Relaxed structures: R-3m Al4C3(0001) on P-3m1 MgAl2C2(0001)

1 cell of Al4C3(0001) on 1 of MgAl2C2(0001), with [2-1-10] along [11-20]; the film is strained by +1.1% and +1.1% in the plane and −0.1% along its normal. The learned potential PET-MAD placed the film on the substrate, for up to three pairs of terminations. DFT then relaxed up to 6 Å on each side of the interface, with the rest of the substrate held and the rest of the film rigid, and the same atoms of each slab alone.

The interface (20 Al, 17 C and 4 Mg atoms), relaxed in r2SCAN+rVV10:
41
Lattice="3.3662 0 0 -1.6831 2.9152 0 0 0 60.48" pbc="T T F"
Al 1.682 0.975 7.226
C 0 1.946 7.657
Mg 0.001 0.004 9.243
C 1.684 0.973 10.799
Al -0.001 1.944 11.26
Al 1.683 0.972 12.992
C 0 1.944 13.456
Mg 0 0 15.01
C 1.683 0.972 16.563
Al 0 1.944 17.028
Al 1.683 0.972 18.752
C 0 1.944 19.217
Mg 0 0 20.77
C 1.683 0.972 22.324
Al 0 1.944 22.788
Al 1.683 0.972 24.517
C -0.001 1.944 24.982
Mg 3.366 0 26.539
C 1.683 0.971 28.097
Al -0.001 1.943 28.554
Al 1.682 0.971 30.329
C -0.001 1.943 30.669
Al -0.001 1.943 32.582
C 1.682 0.971 33.571
Al 1.682 2.914 34.561
C 1.683 2.914 36.474
Al 1.683 0.971 36.806
Al 1.682 2.914 38.622
C 1.683 0.971 38.955
Al 1.682 0.971 40.869
C 1.682 2.914 41.858
Al -0.001 1.942 42.847
C -0.001 1.942 44.761
Al 1.682 2.914 45.093
Al -0.001 1.942 46.909
C 1.682 2.914 47.242
Al -1.68 2.913 49.152
C 0.001 1.941 50.131
Al 1.686 0.97 51.131
C 1.686 0.966 53.074
Al 0.002 1.938 53.296

The strained slab of R-3m Al4C3(0001) alone (12 Al and 9 C atoms), relaxed in r2SCAN+rVV10:
21
Lattice="3.3662 0 0 -1.6831 2.9152 0 0 0 36" pbc="T T F"
Al 1.68 0.973 6.569
C -0.003 1.945 6.779
Al -0.003 1.945 8.717
C 1.681 0.974 9.716
Al 3.364 0.002 10.703
C 3.364 0.003 12.616
Al 1.681 0.975 12.948
Al 3.364 0.003 14.765
C 1.681 0.975 15.097
Al 1.681 0.975 17.011
C 3.364 0.003 18
Al -0.003 1.947 18.989
C -0.002 1.947 20.903
Al 3.364 0.003 21.235
Al -0.002 1.947 23.052
C 3.364 0.003 23.384
Al 0.002 0.002 25.294
C -0.001 1.945 26.273
Al 1.684 0.975 27.274
C 1.684 0.97 29.216
Al 0 1.942 29.438
